Relaxed structures: amorphous SiO2/HfO2 with an oxide layer of 75% Ag and 25% Ge

Each slab has the added oxide between SiO2 below and HfO2 above. Learned potentials melted, quenched and relaxed it. DFT then relaxed only its middle, for up to 12 steps.

A slab (Ag6Ge2Hf24O103Si24), relaxed in r2SCAN:
159
Lattice="10.5 0 0 0 10.5 0 0 0 29" pbc="T T F"
O 3.676 7.601 5.482
O 3.082 10.198 5.616
O 5.307 5.463 5.697
O 2.122 2.226 5.779
O 2.661 4.949 5.773
O 0.123 4.007 5.974
O 5.762 9.239 5.989
Si 3.829 6.07 6.079
O 0.396 0.261 6.207
O 7.866 4.524 6.231
O 7.292 7.121 6.223
Si 4.127 9.036 6.161
O 8.884 2.026 6.332
Si 1.704 3.715 6.335
O 8.358 9.813 6.286
Si 1.979 0.696 6.355
Si 6.698 5.622 6.578
Si 9.169 3.607 6.656
Si 7.172 8.71 6.655
Si 9.377 0.523 6.784
O 3.804 6.419 7.662
O 4.008 9.13 7.778
O 2.336 0.606 7.95
O 1.901 3.538 7.938
O 6.119 5.39 8.13
O 9.402 3.874 8.241
O 7.287 8.563 8.289
O 9.405 0.626 8.411
O 8.967 6.445 8.525
Si 3.455 10.267 8.773
Si 4.685 5.792 8.853
Si 9.754 5.168 9.146
O 0.86 5.498 9.199
Si 8.414 7.812 9.2
O 4.608 0.813 9.296
Si 2.013 4.353 9.318
O 3.592 4.745 9.49
O 9.654 8.807 9.453
Si 9.576 10.381 9.836
O 2.871 9.435 10.03
O 5.062 6.803 10.053
O 0.412 0.324 10.627
O 1.522 3.509 10.61
O 9.313 4.918 10.612
O 7.946 7.344 10.739
O 8.348 0.122 10.859
Si 4.866 1.274 10.857
O 6.384 1.696 10.999
O 4.042 2.6 11.344
O 8.676 2.614 11.644
Si 4.809 6.74 11.649
Si 3.284 9.378 11.593
Si 7.727 1.296 11.809
O 4.476 10.472 11.778
Si 8.999 4.14 11.949
O 4.499 5.22 12.047
O 3.708 7.868 12.046
Si 0.79 0.325 12.211
Si 1.281 3.361 12.201
Si 7.691 6.754 12.25
Si 4.071 3.739 12.51
O 7.789 5.091 12.47
O 6.113 7.154 12.514
O 2.002 9.77 12.477
O 1.316 1.808 12.571
O 10.435 4.112 12.75
O 2.533 3.981 13.024
O 10.079 10.49 13.186
O 7.465 1.088 13.361
O 8.497 7.269 13.528
O 5.011 3.238 13.705
Ag 10.305 8.901 14.49
Ag 8.061 3.098 14.602
Ag 5.007 7.963 14.638
Ag 7.354 9.932 14.627
O 4.472 0.912 14.878
Ag 10.01 1.149 15.035
Si 4.865 2.503 15.151
Ag 1.555 3.244 15.341
Hf 8.253 6.713 15.558
O 7.443 4.967 15.85
O 10.13 7.436 15.927
O 6.955 8.208 15.865
O 6.24 2.514 15.967
O 3.679 3.185 16.006
O 3.462 8.911 15.985
O 10.168 2.766 16.338
Ge 4.098 10.493 16.308
O 3.2 0.953 17.501
O 5.428 10.115 17.47
Hf 6.92 3.553 17.592
O 1.656 6.863 17.62
O 8.364 7.023 17.654
O 5.072 4.662 17.752
O 5.039 7.461 17.841
Hf 10.342 8.162 17.807
O 1.432 9.455 17.785
O 8.718 9.562 17.772
O 1.542 3.951 17.948
O 8.894 4.393 17.869
Hf 3.108 8.169 17.992
Hf 6.837 8.474 18.003
Hf 3.602 3.161 18.121
Ge 10.313 3.273 18.054
O 7.988 1.979 18.316
O 5.418 2.312 18.552
O 0.062 1.68 18.882
Hf 1.657 0.413 19.232
Hf 8.729 0.449 19.22
Hf 4.896 0.582 19.277
Hf 1.595 5.623 19.265
Hf 8.569 5.793 19.332
Hf 5.118 5.942 19.297
O 10.342 6.897 19.385
O 6.884 4.513 19.627
O 3.26 6.894 19.574
O 6.861 7.105 19.579
O 3.376 9.599 19.601
O 6.811 9.95 19.626
O 3.165 1.759 19.698
O 3.392 4.449 19.724
O 10.365 4.352 19.773
O 10.409 9.749 19.778
O 1.605 0.334 21.384
O 5.105 0.337 21.378
O 8.596 0.336 21.381
O 1.607 5.586 21.388
O 5.109 5.588 21.39
O 8.598 5.587 21.392
O 1.609 3.057 21.577
O 5.106 3.06 21.582
O 8.604 3.06 21.58
O 1.608 8.307 21.58
O 5.111 8.306 21.583
O 8.607 8.306 21.58
Hf 3.358 4.173 21.871
Hf 6.855 4.177 21.874
Hf 10.357 4.173 21.869
Hf 3.36 9.421 21.864
Hf 6.857 9.422 21.864
Hf 10.357 9.421 21.865
Hf 1.607 1.584 22.967
Hf 5.106 1.582 22.967
Hf 8.603 1.586 22.966
Hf 1.608 6.836 22.972
Hf 5.109 6.835 22.977
Hf 8.607 6.837 22.976
O 3.359 0.287 23.337
O 6.852 0.289 23.338
O 10.35 0.289 23.337
O 3.358 5.539 23.346
O 10.358 5.539 23.344
O 3.354 2.729 23.396
O 6.855 2.731 23.396
O 10.358 2.73 23.389
O 6.854 5.54 23.354
O 3.358 7.981 23.394
O 6.86 7.984 23.398
O 10.358 7.982 23.394

A slab (Ag6Ge2Hf24O103Si24), relaxed in r2SCAN:
159
Lattice="10.5 0 0 0 10.5 0 0 0 29" pbc="T T F"
O 2.317 4.683 5.427
O 4.77 3.497 5.62
O 10.159 4.002 5.589
O 4.715 6.122 5.697
O 7.372 3.883 5.979
Si 3.841 4.795 6.019
O 1.594 2.268 6.2
Si 1.159 3.825 6.215
O 6.919 7.622 6.231
O 6.469 1.469 6.452
Si 6.066 3.047 6.503
Si 8.874 3.632 6.541
O 2.811 0.039 6.573
O 8.157 9.908 6.574
Si 5.41 7.195 6.707
O 8.982 2.022 6.834
O 4.389 8.449 6.775
O 9.612 7.793 6.987
Si 7.846 0.887 7.13
Si 8.081 8.376 7.115
Si 2.26 1.358 7.349
Si 3.17 9.232 7.466
O 3.602 4.779 7.618
O 1.856 8.238 7.633
O 1.033 4.197 7.802
O 8.996 4.578 7.863
O 5.712 3.369 8.075
Si 0.318 7.854 8.108
O 3.384 2.216 8.162
O 5.585 6.609 8.222
O 1.217 0.791 8.452
Si 4.162 3.597 8.56
O 7.768 0.681 8.715
Si 10.361 4.846 8.716
O 7.567 8.204 8.674
O 3.718 9.927 8.842
O 0.245 6.421 8.882
O 10.392 9.069 9.085
Si 6.54 7.183 9.432
Si 0.418 0.059 9.639
Si 8.225 1.473 10.041
O 7.767 3.042 9.989
O 9.794 1.146 10.097
O 4.083 3.926 10.123
O 9.833 4.524 10.22
O 7.306 5.826 10.171
O 5.22 7.825 10.211
Si 4.283 9.178 10.229
Si 8.215 4.482 10.58
O 1.373 0.018 10.939
O 5.232 10.332 10.884
O 7.407 8.69 11.147
O 3.104 8.692 11.215
O 7.515 0.889 11.36
Ag 2.409 3.809 11.359
Ag 4.862 2.117 11.539
Si 6.689 10.015 11.632
Ag 4.909 5.547 11.92
Si 1.932 9.48 12.052
O 8.328 4.264 12.237
O 0.67 8.517 12.358
Ag 7.376 7.232 12.65
O 0.855 3.571 12.668
O 9.91 6.244 12.795
O 5.629 3.726 12.887
Ge 10.012 4.515 12.98
O 6.298 10.046 13.197
O 2.569 10.112 13.381
Si 0.303 7.429 13.492
O 1.643 6.778 14.037
Hf 7.092 3.552 14.085
O 7.298 1.639 14.504
Si 6.761 0.128 14.645
O 9.296 3.912 14.559
O 9.882 8.113 14.633
O 7.507 6.896 14.724
O 2.988 1.946 14.799
Ag 5.445 7.364 14.848
O 7.812 9.539 15.238
Hf 3.427 10.44 15.172
O 3.604 4.977 15.319
Si 8.457 8.027 15.411
O 3.62 8.369 15.365
O 5.364 0.125 15.489
Ge 2.76 3.49 15.542
O 1.118 4.283 15.705
O 6.498 4.498 15.665
Hf 2.588 6.697 15.777
Si 10.179 3.522 15.931
O 0.121 1.984 16.157
O 0.98 7.047 16.858
O 8.576 7.63 16.972
O 2.742 0.009 17.159
O 3.048 2.9 17.207
O 9.198 3.978 17.174
Ag 6.083 8.794 17.188
O 6.734 2.592 17.59
Hf 6.593 4.529 17.613
Hf 1.351 1.487 17.653
O 7.627 0.023 17.753
O 3.319 6.808 17.761
O 6.406 6.551 18.201
Si 6.788 1.246 18.426
O 1.004 3.273 18.658
O 4.877 4.526 18.703
O 0.027 0.713 18.776
Hf 1.292 7.068 18.752
O 5.286 0.876 18.861
Hf 8.51 6.955 18.867
O 10.134 8.323 19.017
Hf 3.169 3.508 19.104
Hf 3.718 10.16 19.092
Hf 9.674 3.833 19.165
O 10.268 5.689 19.151
Hf 4.595 6.676 19.191
O 4.94 8.622 19.178
Hf 9.023 10.062 19.161
O 7.855 4.907 19.404
O 2.642 1.51 19.54
O 2.477 5.31 19.647
O 2.331 8.629 19.62
O 7.852 1.526 19.664
O 7.669 8.551 19.691
O 3.721 3.334 21.245
O 8.972 3.331 21.248
O 3.717 6.841 21.243
O 8.969 6.83 21.247
O 3.724 10.333 21.241
O 8.975 10.326 21.249
O 1.196 3.334 21.437
O 6.449 3.333 21.442
O 1.193 6.835 21.436
O 6.444 6.833 21.439
O 1.198 10.333 21.436
O 6.449 10.332 21.442
Hf 2.314 1.584 21.726
Hf 7.564 1.582 21.735
Hf 2.31 5.086 21.727
Hf 7.561 5.084 21.733
Hf 2.313 8.584 21.725
Hf 7.562 8.582 21.732
Hf 4.977 3.332 22.829
Hf 10.229 3.331 22.83
Hf 4.974 6.834 22.827
Hf 10.227 6.832 22.829
Hf 4.977 10.331 22.826
Hf 10.232 10.33 22.828
O 0.878 1.581 23.249
O 3.685 1.585 23.198
O 8.938 1.584 23.204
O 3.681 5.088 23.198
O 8.935 5.084 23.203
O 3.684 8.589 23.199
O 8.935 8.582 23.205
O 6.125 1.582 23.255
O 0.875 5.083 23.252
O 6.122 5.083 23.255
O 0.877 8.583 23.252
O 6.125 8.58 23.255

A slab (Ag6Ge2Hf24O103Si24), relaxed in r2SCAN:
159
Lattice="10.5 0 0 0 10.5 0 0 0 29" pbc="T T F"
O 1.498 8.148 5.327
O 9.318 9.075 5.429
O 4.139 8.991 5.457
O 3.448 6.298 5.747
O 6.758 9.815 5.697
Si 2.994 7.885 5.93
Si 0.307 8.926 6.118
O 0.81 10.486 6.222
Si 5.265 9.789 6.383
Si 8.231 9.89 6.355
O 5.073 0.924 6.557
O 8.931 0.849 6.747
O 4.364 3.748 6.788
O 0.397 2.699 6.999
Si 3.603 5.219 7.008
Si 0.012 1.104 7.11
Si 4.455 2.186 7.394
O 2.082 4.79 7.439
O 2.825 8.132 7.538
O 10.45 8.149 7.537
O 2.952 1.601 7.593
O 5.263 8.869 7.761
O 8.076 9.159 7.788
Si 1.056 3.74 8.108
O 4.382 6.175 8.116
O 8.307 6.559 8.208
Si 4.171 7.804 8.396
Si 9.045 8.014 8.366
O 0.596 0.721 8.608
O 5.297 2.321 8.793
Si 2.056 1.378 8.926
O 6.665 4.502 8.909
O 10.365 4.466 8.915
O 1.827 2.942 9.314
Si 7.526 5.762 9.437
Ag 6.556 10.201 9.533
Si 6.2 3.195 9.793
O 9.361 8.342 9.902
O 4.264 8.056 9.978
O 2.755 0.53 10.061
O 7.431 2.24 10.186
O 6.518 6.777 10.19
Si 9.978 4.319 10.489
O 8.558 5.17 10.552
O 9.871 2.698 10.676
O 8.836 0.236 10.917
O 5.247 0.435 11.042
O 5.388 3.616 11.116
Si 5.323 7.441 11.073
Si 8.621 1.832 11.214
Si 9.522 9.301 11.197
Si 3.73 0.5 11.385
O 0.405 4.899 11.646
O 0.554 9.452 11.613
O 4.451 6.437 11.968
O 6.058 8.537 11.994
O 3.498 1.981 12.15
O 3.052 9.839 12.333
O 8.688 8.493 12.35
Si 4.788 2.966 12.498
Ag 1.563 3.217 12.459
O 8.447 2.192 12.749
Ag 9.553 6.327 12.77
Si 1.535 9.711 12.894
Si 7.245 8.821 13.079
O 4.071 4.212 13.279
O 5.818 2.226 13.416
Si 3.937 5.812 13.371
O 1.153 0.558 13.684
O 2.392 6.142 13.723
O 7.325 10.253 13.724
O 1.262 8.472 13.905
O 7.078 7.655 14.211
Hf 7.477 1.629 14.392
O 4.815 6.407 14.576
Si 1.431 7.062 14.685
O 0.004 6.284 14.88
Ag 0.835 4.258 15.091
Si 5.715 7.629 15.13
O 4.954 9.057 15.085
Ag 8.515 4.902 15.282
O 9.507 1.433 15.457
Hf 0.958 1.05 15.611
O 7.054 3.266 15.603
O 2.092 2.674 15.767
O 5.97 0.986 15.974
O 2.089 7.321 16.137
O 2.764 10.157 16.149
Ge 4.546 10.437 16.183
O 6.142 7.251 16.62
Ag 9.501 3.006 17.175
Hf 5.97 2.753 17.256
O 4.111 1.459 17.51
Hf 2.642 8.477 17.625
O 1.079 1.403 17.66
O 4.368 4.023 17.785
O 0.72 9.354 17.759
O 4.674 9.455 17.761
Hf 2.518 2.887 17.856
O 0.951 4.227 17.899
O 7.539 3.812 18.003
O 7.963 9.38 18.024
O 8.265 6.807 18.375
Hf 6.345 8.089 18.357
Hf 9.731 8.159 18.403
O 3.724 7.04 18.517
O 6.278 1.423 18.895
O 0.64 6.839 18.963
Hf 0.873 0.392 19.342
Hf 7.879 0.342 19.442
Hf 4.337 0.415 19.352
O 9.546 1.335 19.352
Ge 0.789 5.148 19.425
Hf 7.706 5.15 19.403
Hf 4.39 5.386 19.373
O 2.638 1.663 19.597
O 6.095 6.553 19.558
O 2.662 9.575 19.597
O 2.496 4.501 19.838
O 9.66 4.519 19.906
O 6.049 9.529 19.923
O 5.979 4.14 19.984
O 9.688 9.335 19.957
O 0.84 0.18 21.539
O 4.325 0.172 21.534
O 7.845 0.174 21.539
O 0.841 5.429 21.534
O 4.341 5.425 21.537
O 7.823 5.428 21.539
O 0.835 2.906 21.737
O 4.334 2.896 21.72
O 7.83 2.902 21.727
O 4.338 8.148 21.728
O 0.84 8.152 21.726
O 7.841 8.152 21.736
Hf 2.588 4.019 22.018
Hf 6.08 4.021 22.022
Hf 9.582 4.017 22.019
Hf 2.589 9.27 22.02
Hf 6.088 9.263 22.018
Hf 9.591 9.271 22.025
Hf 0.836 1.433 23.123
Hf 4.332 1.432 23.115
Hf 7.832 1.435 23.117
Hf 0.84 6.685 23.117
Hf 4.337 6.681 23.121
Hf 7.836 6.681 23.123
O 2.584 0.141 23.495
O 6.082 0.141 23.481
O 9.59 0.143 23.497
O 2.589 2.583 23.546
O 6.079 2.582 23.546
O 9.578 2.582 23.545
O 2.589 5.392 23.489
O 6.082 5.389 23.5
O 9.585 5.392 23.485
O 2.587 7.834 23.547
O 6.087 7.831 23.548
O 9.592 7.831 23.549

A slab (Ag6Ge2Hf24O103Si24), relaxed in r2SCAN:
159
Lattice="10.5 0 0 0 10.5 0 0 0 29" pbc="T T F"
O 9.98 6.447 5.335
O 8.835 9.25 5.355
O 1.002 4.284 5.681
O 8.344 1.584 5.762
Si 9.176 7.733 5.973
O 4.013 0.08 6.136
O 3.7 4.014 6.098
O 8.813 4.104 6.076
O 5.351 8.254 6.129
O 2.123 1.965 6.201
Si 10.143 5.045 6.175
O 7.734 7.048 6.165
Si 8.335 0.041 6.284
O 6.27 3.27 6.346
Si 2.203 3.553 6.506
Si 7.845 2.907 6.597
O 1.362 9.98 6.56
O 6.756 10.362 6.623
O 5.545 5.747 6.716
Si 2.582 0.539 6.789
Si 6.294 7.138 6.846
Si 5.262 9.753 6.752
Si 5.084 4.227 6.915
O 10.095 8.07 7.27
O 9.394 0.018 7.539
Si 0.196 9.522 7.625
O 10.331 5.324 7.777
O 1.98 3.914 8.095
O 7.871 2.614 8.212
O 4.989 9.603 8.339
O 2.798 0.661 8.388
O 6.611 7.559 8.393
O 4.756 4.007 8.484
Si 0.583 4.335 8.824
O 10.26 2.956 8.997
O 0.914 9.46 9.074
Si 5.597 8.438 9.286
Si 8.745 2.928 9.55
Si 2.074 10.435 9.637
O 4.386 7.471 9.797
O 8.338 4.442 10.019
Si 4.65 4.193 10.081
O 0.779 5.165 10.189
O 3.308 4.939 10.516
O 3.055 9.498 10.475
O 5.84 5.205 10.559
O 6.31 9.117 10.563
O 1.494 0.964 10.724
O 8.782 1.895 10.825
O 4.595 2.788 10.907
Si 3.465 8.053 11.001
Si 7.315 4.903 11.198
Si 1.987 5.503 11.191
O 2.233 7.105 11.389
O 4.912 0.416 11.923
O 7.022 3.497 11.927
Si 5.654 9.496 11.998
Si 4.401 1.906 12.26
O 7.748 6.006 12.266
O 4.492 8.328 12.268
Si 1.57 0.852 12.351
Si 9.292 2.109 12.376
O 9.976 3.572 12.501
O 1.738 4.882 12.645
O 2.83 1.847 12.73
O 0.022 1.131 12.813
O 1.887 9.912 13.009
O 6.777 9.527 13.109
Ag 5.104 6.008 13.181
O 8.075 1.907 13.484
O 5.325 2.428 13.507
Si 6.845 3.032 13.451
Si 0.544 4.25 13.55
Ag 0.284 8.827 13.806
O 8.939 7.971 14.146
O 10.165 5.428 14.261
Hf 8.203 5.978 14.339
O 7.035 4.294 14.411
Ge 7.473 8.859 14.55
Ag 3.192 9.666 14.593
O 1.071 3.425 14.808
O 6.62 7.333 14.937
O 4.207 5.935 15.228
O 7.791 10.146 15.617
O 4.764 9.171 15.736
O 9.101 3.033 15.931
Ag 1.838 7.851 16.214
Ag 1.693 1.336 16.347
O 8.72 5.865 16.305
Hf 10.414 4.467 16.374
Ge 3.372 4.909 16.435
Hf 8.543 1.286 16.487
O 1.743 5.583 16.491
Hf 5.084 7.416 16.535
O 3.542 3.241 16.929
Ag 5.313 0.38 17.128
O 10.112 0.66 17.443
O 7.067 1.776 17.668
O 0.752 3.159 17.687
O 4.426 5.664 17.681
O 6.743 7.656 17.697
O 3.543 8.015 17.907
O 3.228 0.7 18.204
Hf 8.132 6.143 18.258
O 9.934 5.234 18.434
O 7.035 4.621 18.692
Hf 3.272 2.544 18.851
Hf 7.015 2.836 19.338
O 2.388 4.562 19.34
Hf 10.197 0.431 19.427
Hf 3.502 6.301 19.401
Hf 3.221 9.385 19.393
O 5.233 9.914 19.436
O 8.424 10.055 19.369
Hf 0.485 3.915 19.472
Hf 6.878 8.832 19.468
O 1.327 9.939 19.456
O 8.963 2.314 19.84
O 5.086 2.428 19.781
O 8.362 7.294 19.841
O 1.504 2.105 19.906
O 2.046 7.459 19.916
O 5.17 7.252 19.979
O 3.439 3.497 21.529
O 6.944 3.502 21.532
O 10.441 3.499 21.526
O 10.446 8.748 21.539
O 3.455 8.751 21.537
O 6.95 8.753 21.542
O 3.446 0.975 21.727
O 6.946 0.979 21.733
O 10.446 0.974 21.721
O 3.446 6.228 21.724
O 6.946 6.229 21.732
O 10.446 6.227 21.725
Hf 1.695 2.093 22.011
Hf 5.195 2.093 22.018
Hf 8.697 2.094 22.014
Hf 1.696 7.344 22.019
Hf 5.197 7.345 22.023
Hf 8.697 7.347 22.024
Hf 3.442 4.758 23.111
Hf 6.944 4.758 23.116
Hf 10.444 4.757 23.109
Hf 3.447 10.009 23.118
Hf 6.947 10.011 23.123
Hf 10.448 10.011 23.116
O 1.694 0.661 23.542
O 5.194 0.661 23.547
O 8.701 0.662 23.544
O 1.692 3.468 23.48
O 5.193 3.468 23.485
O 8.695 3.469 23.483
O 1.695 5.907 23.54
O 5.191 5.907 23.547
O 8.697 5.909 23.544
O 1.699 8.719 23.488
O 5.198 8.721 23.493
O 8.698 8.72 23.496

A slab (Ag6Ge2Hf24O103Si24), relaxed in r2SCAN:
159
Lattice="10.5 0 0 0 10.5 0 0 0 29" pbc="T T F"
O 6.786 10.088 5.41
O 1.712 0.873 5.538
O 9.535 0.22 5.615
O 4.285 0.281 5.603
O 4.627 8.132 5.669
O 4.343 5.45 5.917
O 7.779 2.079 5.969
O 3.583 2.873 5.962
O 2.183 6.984 5.984
Si 5.308 9.598 6.02
Si 8.001 0.454 6.148
Si 3.167 1.306 6.17
Si 0.483 0.132 6.35
O 9.868 6.897 6.294
Si 3.774 6.914 6.381
O 8.024 4.979 6.561
O 0.832 9.074 6.623
Si 4.42 4.039 6.744
Si 0.841 7.464 6.772
Si 7.532 3.424 6.893
O 5.934 3.531 6.951
Si 8.569 6.41 7.183
O 7.524 7.674 7.425
O 5.565 9.463 7.617
O 7.997 10.326 7.677
O 0.487 0.898 7.796
O 3.092 1.121 7.776
O 3.866 6.94 8.025
O 8.294 2.97 8.244
Si 7.041 9.083 8.179
O 3.903 4.361 8.259
O 1.005 6.893 8.296
Si 1.804 0.98 8.741
O 9.058 6.115 8.694
Si 3.947 5.738 9.132
Si 10.469 6.394 9.447
O 2.036 10.125 9.586
O 1.662 2.207 9.757
Si 8.22 2.579 9.806
O 6.905 8.955 9.757
O 5.358 5.944 9.954
O 9.272 1.378 10.078
O 0.535 5.074 10.218
O 2.908 5.83 10.362
O 6.806 2.105 10.496
O 10.37 7.578 10.535
O 4.374 9.487 10.63
O 8.729 3.835 10.686
Si 5.936 9.279 11.022
Si 2.862 9.91 10.969
Si 1.802 5.053 11.239
Si 1.849 2.125 11.363
Si 5.825 6.284 11.467
O 10.153 9.971 11.512
Si 9.679 0.981 11.591
O 2.832 0.877 11.733
O 2.399 3.603 11.721
O 7.313 5.739 11.691
Si 0.37 8.557 11.709
O 1.994 8.778 11.746
O 5.99 7.881 11.871
O 6.544 10.471 11.851
Si 6.83 1.645 12.121
O 0.432 1.893 12.105
Si 8.139 4.416 12.067
O 8.442 1.278 12.589
O 7.131 3.321 12.729
O 1.366 5.737 12.651
O 4.864 5.91 12.711
O 9.363 4.888 13.011
O 5.439 1.631 13.145
O 10.329 7.971 13.094
Ag 4.762 3.823 13.601
Si 0.252 5.241 13.743
O 4.542 9.259 13.723
Hf 5.435 7.407 14.183
Ge 5.253 0.257 14.266
O 0.782 3.944 14.57
O 7.263 7.662 14.601
Ge 0.112 8.102 14.799
O 6.886 0.133 14.938
Ag 8.287 1.977 14.905
O 0.048 6.297 15.033
O 1.736 8.655 15.143
Ag 2.821 2.617 15.227
O 5.333 5.692 15.353
O 9.471 9.217 15.505
O 4.239 0.621 15.73
O 5.612 2.955 15.698
O 8.606 4.038 15.771
O 5.228 8.434 16.088
Hf 7.311 8.998 16.104
Ag 3.428 5.348 16.205
Ag 0.004 0.537 16.266
Hf 6.784 4.588 16.331
Hf 3.22 8.979 16.411
Hf 0.011 4.078 16.471
O 1.086 2.389 16.825
Hf 5.392 1.762 17.2
O 1.607 4.957 17.351
O 7.26 6.045 17.515
O 2.775 7.404 17.498
O 6.654 0.147 17.629
O 2.356 10.207 17.675
O 8.251 8.525 17.782
O 6.785 3.204 17.915
O 3.821 2.647 18.127
O 9.972 3.51 18.457
Hf 1.938 3.137 18.635
O 10.129 6.563 18.67
O 9.879 10.47 18.778
Hf 1.565 6.569 18.898
Hf 8.203 6.817 19.072
Hf 7.952 10.103 19.163
Hf 1.234 10.219 19.283
Hf 8.261 3.244 19.393
O 1.712 1.57 19.842
Ag 4.803 4.052 19.799
O 2.048 4.826 19.815
O 7.453 1.472 19.871
O 7.464 4.983 19.887
O 1.65 8.372 19.861
O 7.253 8.402 19.953
O 3.345 3.196 21.524
O 8.596 3.192 21.52
O 3.346 6.695 21.522
O 8.595 6.691 21.52
O 3.345 10.193 21.523
O 8.594 10.191 21.521
O 0.817 3.192 21.719
O 6.068 3.191 21.718
O 0.817 6.694 21.717
O 6.066 6.691 21.716
O 0.817 10.194 21.718
O 6.066 10.192 21.716
Hf 1.929 1.443 22.007
Hf 7.179 1.442 22.003
Hf 1.93 4.945 22.007
Hf 7.181 4.942 22.003
Hf 1.931 8.444 22.006
Hf 7.179 8.442 22.003
Hf 4.595 3.192 23.108
Hf 9.842 3.191 23.106
Hf 4.593 6.691 23.107
Hf 9.842 6.691 23.106
Hf 4.594 10.191 23.107
Hf 9.844 10.191 23.107
O 0.488 1.441 23.53
O 3.296 1.445 23.481
O 5.738 1.441 23.529
O 8.545 1.444 23.478
O 0.487 4.942 23.529
O 3.296 4.948 23.482
O 5.738 4.941 23.528
O 8.546 4.943 23.479
O 0.488 8.442 23.53
O 3.297 8.445 23.482
O 5.739 8.441 23.526
O 8.546 8.442 23.478

A slab (Ag6Ge2Hf24O103Si24), relaxed in r2SCAN:
159
Lattice="10.5 0 0 0 10.5 0 0 0 28" pbc="T T F"
O 7.659 10.104 5.047
O 9.969 1.146 5.144
O 10.209 9.089 5.057
O 5.078 9.391 5.122
O 5.818 1.536 5.162
O 4.571 6.675 5.238
O 2.568 8.235 5.257
O 1.618 2.688 5.407
Si 6.171 0 5.623
O 4.926 4.071 5.609
O 2.42 5.132 5.649
Si 9.177 10.267 5.577
Si 4.148 8.184 5.711
O 7.561 3.459 5.797
Si 1.2 8.951 5.771
O 1.77 10.483 5.783
Si 0.911 1.338 5.913
Si 6.017 2.934 6.001
Si 4.015 5.354 6.026
Si 1.333 4.062 6.242
O 10.188 4.301 6.249
Si 8.727 3.839 6.886
O 0.701 8.116 7.075
O 9.097 10.41 7.218
O 6.209 0.022 7.253
O 4.386 8.223 7.334
O 0.667 1.459 7.513
O 5.759 2.565 7.572
O 4.184 5.686 7.635
O 8.077 5.046 7.747
O 1.819 3.884 7.764
O 8.884 2.545 7.859
Si 9.695 1.157 8.103
Si 5.887 1.155 8.363
Si 4.749 7.035 8.395
O 6.361 6.863 8.604
Si 0.97 7.788 8.61
O 4.404 0.855 8.926
O 1.215 6.164 8.888
Si 7.216 5.563 9.087
Si 1.848 4.67 9.185
O 2.298 8.5 9.229
O 6.948 1.041 9.531
O 10.244 8.265 9.626
O 9.692 0.86 9.656
O 5.945 4.717 9.784
O 4.301 6.906 9.943
O 3.258 4.592 10.003
O 0.92 3.755 10.206
O 8.182 6.048 10.264
O 2.442 1.601 10.385
Si 3.893 0.899 10.451
Si 4.609 5.358 10.514
Si 2.55 8.87 10.814
Ag 7.347 7.962 10.891
O 3.778 9.866 10.981
Si 6.59 0.865 11.123
Si 10.339 8.92 11.132
Si 9.318 1.048 11.223
Si 1.407 2.54 11.201
O 1.225 9.731 11.2
O 5.116 1.571 11.326
Ag 9.764 5.254 11.44
O 6.528 9.842 11.531
O 7.902 1.671 11.705
O 9.257 9.98 11.685
O 0.025 1.92 11.799
O 2.499 7.645 11.878
O 4.837 5.426 12.107
O 10.368 7.799 12.324
O 2.218 2.898 12.518
O 1.149 5.526 12.601
Si 1.308 7.114 12.89
Ag 3.308 5.032 13.438
Ag 6.474 8.848 13.425
O 4.143 2.27 13.894
Si 2.51 2.378 14.057
O 6.454 3.902 14.427
Ag 10.213 4.95 14.395
O 1.482 7.51 14.421
Ag 9.587 8.745 14.37
O 6.625 0.814 14.529
O 1.824 1.031 14.54
Ge 5.522 5.465 14.501
O 6.407 6.967 14.495
Ge 5.685 2.245 14.599
O 2.13 3.851 14.732
O 8.181 9.183 16.158
O 5.477 5.466 16.308
O 0.385 9.304 16.337
O 5.581 2.333 16.381
O 0.341 5.697 16.405
O 8.057 5.699 16.409
O 2.86 5.795 16.443
O 2.902 9.264 16.362
O 0.409 2.34 16.482
O 2.924 2.276 16.536
O 8.09 2.261 16.461
O 5.704 9.214 16.458
Hf 7.013 0.401 16.632
Hf 1.746 0.523 16.586
Hf 1.744 7.548 16.591
Hf 6.985 7.522 16.642
Hf 1.759 4.011 16.815
Hf 7.067 3.962 16.873
Hf 9.593 2.215 17.936
Hf 9.568 5.765 17.949
Hf 9.639 9.24 17.906
Hf 4.283 9.265 17.902
Hf 4.285 2.228 18.007
Hf 4.238 5.78 17.976
O 8.467 0.403 18.07
O 8.453 7.544 18.085
O 3.196 0.478 18.175
O 3.197 7.54 18.17
O 0.493 0.488 18.349
O 5.759 0.558 18.314
O 3.21 4.027 18.282
O 8.491 4.003 18.264
O 5.766 7.351 18.288
O 0.503 7.505 18.314
O 0.477 4.038 18.436
O 5.76 3.976 18.408
O 4.608 2.245 20.055
O 9.857 2.243 20.051
O 4.611 5.743 20.054
O 9.862 5.745 20.053
O 4.611 9.246 20.055
O 9.86 9.247 20.053
O 7.139 5.744 20.248
O 1.886 2.245 20.253
O 7.136 2.243 20.25
O 1.889 5.743 20.251
O 1.889 9.245 20.251
O 7.137 9.244 20.257
Hf 0.775 0.493 20.536
Hf 6.025 0.494 20.54
Hf 0.775 3.994 20.538
Hf 6.025 3.994 20.537
Hf 0.777 7.494 20.537
Hf 6.026 7.493 20.539
Hf 3.36 2.244 21.642
Hf 8.612 2.243 21.638
Hf 3.363 5.742 21.641
Hf 8.611 5.742 21.638
Hf 3.362 9.244 21.64
Hf 8.615 9.243 21.642
O 4.659 0.495 22.013
O 9.91 0.495 22.01
O 4.658 3.993 22.011
O 9.908 3.993 22.008
O 4.659 7.492 22.011
O 9.91 7.495 22.009
O 2.217 0.494 22.064
O 7.469 0.496 22.066
O 2.216 3.994 22.066
O 7.467 3.994 22.061
O 2.219 7.494 22.063
O 7.468 7.491 22.065
